Relaxed crystal structures

LaMn2GeN (Cmcm), relaxed in r2SCAN:
{"group": "Cmcm", "cell": {"a": 3.914, "b": 11.535, "c": 7.378}, "sites": [["La", "4c", 0, 0.4577, 0.25], ["Mn", "8f", 0, 0.1625, 0.0568], ["Ge", "4c", 0, 0.7321, 0.25], ["N", "4a", 0, 0, 0]]}

MnGeP2 (I-42d), relaxed in r2SCAN:
{"group": "I-42d", "cell": {"a": 5.578, "c": 10.584}, "sites": [["Mn", "4a", 0, 0, 0], ["Ge", "4b", 0, 0, 0.5], ["P", "8d", 0.2631, 0.25, 0.125]]}

MnGeO3 (Pnma), relaxed in r2SCAN:
{"group": "Pbnm", "cell": {"a": 5.073, "b": 5.198, "c": 7.312}, "sites": [["Mn", "4c", 0.987, 0.0503, 0.25], ["Ge", "4b", 0, 0.5, 0], ["O", "4c", 0.1087, 0.4593, 0.25], ["O", "8d", 0.6963, 0.2989, 0.0571]]}

Mn2GeO6 (P42/mnm), relaxed in r2SCAN:
{"group": "P4_2/mnm", "cell": {"a": 4.396, "c": 8.611}, "sites": [["Ge", "2a", 0, 0, 0], ["Mn", "4e", 0, 0, 0.3339], ["O", "4f", 0.3057, 0.3057, 0], ["O", "8j", 0.3059, 0.3059, 0.3339]]}

Mn2GeO6 (P-421m), relaxed in r2SCAN:
{"group": "P-42_1m", "cell": {"a": 4.39, "c": 8.62}, "sites": [["Ge", "2c", 0, 0.5, 0.0833], ["Mn", "2c", 0, 0.5, 0.4172], ["Mn", "2c", 0, 0.5, 0.7482], ["O", "4e", 0.3059, 0.8059, 0.0831], ["O", "4e", 0.3048, 0.8048, 0.4172], ["O", "4e", 0.3057, 0.8057, 0.7498]]}

Li3Mn2GeAs (P4mm), relaxed in r2SCAN:
{"group": "P4mm", "cell": {"a": 4.22, "c": 6.326}, "sites": [["Mn", "2c", 0.5, 0, 0], ["Ge", "1a", 0, 0, 0.2453], ["As", "1b", 0.5, 0.5, 0.7669], ["Li", "2c", 0.5, 0, 0.5331], ["Li", "1b", 0.5, 0.5, 0.2772]]}

CaMgMn2Ge2 (P4mm), relaxed in r2SCAN:
{"group": "P4mm", "cell": {"a": 4.123, "c": 6.906}, "sites": [["Mn", "2c", 0.5, 0, 0], ["Ge", "1a", 0, 0, 0.2309], ["Ge", "1b", 0.5, 0.5, 0.7748], ["Ca", "1b", 0.5, 0.5, 0.3502], ["Mg", "1a", 0, 0, 0.6751]]}

Li3Mn2GeP (P4mm), relaxed in r2SCAN:
{"group": "P4mm", "cell": {"a": 4.147, "c": 6.224}, "sites": [["Mn", "2c", 0.5, 0, 0], ["Ge", "1a", 0, 0, 0.2531], ["P", "1b", 0.5, 0.5, 0.7813], ["Li", "2c", 0.5, 0, 0.5478], ["Li", "1b", 0.5, 0.5, 0.2841]]}

Li3Mn2GeP (P4mm), relaxed in PBE:
{"group": "P4mm", "cell": {"a": 4.044, "c": 6.29}, "sites": [["Mn", "2c", 0.5, 0, 0], ["Ge", "1a", 0, 0, 0.2508], ["P", "1b", 0.5, 0.5, 0.7933], ["Li", "2c", 0.5, 0, 0.5575], ["Li", "1b", 0.5, 0.5, 0.2793]]}

Li3Mn2GeP (P4mm), relaxed in PBE:
{"group": "P4mm", "cell": {"a": 4.083, "c": 6.197}, "sites": [["Mn", "2c", 0.5, 0, 0], ["Ge", "1a", 0, 0, 0.2315], ["P", "1b", 0.5, 0.5, 0.7756], ["Li", "2c", 0.5, 0, 0.4742], ["Li", "1a", 0, 0, 0.7317]]}

Mn2GeSe4 (P-42m), relaxed in PBE:
{"group": "P-42m", "cell": {"a": 5.686, "c": 5.509}, "sites": [["Ge", "1a", 0, 0, 0], ["Mn", "2f", 0.5, 0, 0.5], ["Se", "4n", 0.2573, 0.2573, 0.2299]]}

Mn2GeO6 (P21), relaxed in r2SCAN:
{"group": "P2_1", "cell": {"a": 5.249, "b": 4.394, "c": 7.229, "beta": 94.21}, "sites": [["Ge", "2a", 0.0822, 0, 0.8338], ["Mn", "2a", 0.4185, -0.0015, 0.1677], ["Mn", "2a", 0.7495, -0.0038, 0.4993], ["O", "2a", 0.8798, 0.3055, 0.9359], ["O", "2a", 0.2863, 0.6917, 0.7316], ["O", "2a", 0.2132, 0.304, 0.2683], ["O", "2a", 0.621, 0.6929, 0.0655], ["O", "2a", 0.5464, 0.3021, 0.6013], ["O", "2a", 0.9531, 0.6915, 0.3975]]}

Na3Mn2GeP (P4mm), relaxed in PBE:
{"group": "P4mm", "cell": {"a": 4.321, "c": 7.296}, "sites": [["Mn", "2c", 0.5, 0, 0], ["Ge", "1a", 0, 0, 0.2085], ["P", "1b", 0.5, 0.5, 0.8409], ["Na", "2c", 0.5, 0, 0.5764], ["Na", "1b", 0.5, 0.5, 0.2694]]}

Li4Mn3GeP2 (P4mm), relaxed in r2SCAN:
{"group": "P4mm", "cell": {"a": 4.121, "c": 18.394}, "sites": [["Mn", "2c", 0.5, 0, 0], ["Mn", "2c", 0.5, 0, 0.3407], ["Mn", "2c", 0.5, 0, 0.6818], ["Ge", "1a", 0, 0, 0.0868], ["Ge", "1a", 0, 0, 0.4274], ["P", "1a", 0, 0, 0.7547], ["P", "1b", 0.5, 0.5, 0.2669], ["P", "1b", 0.5, 0.5, 0.6068], ["P", "1b", 0.5, 0.5, 0.9266], ["Li", "2c", 0.5, 0, 0.1861], ["Li", "2c", 0.5, 0, 0.5262], ["Li", "2c", 0.5, 0, 0.8432], ["Li", "1b", 0.5, 0.5, 0.0949], ["Li", "1b", 0.5, 0.5, 0.436]]}
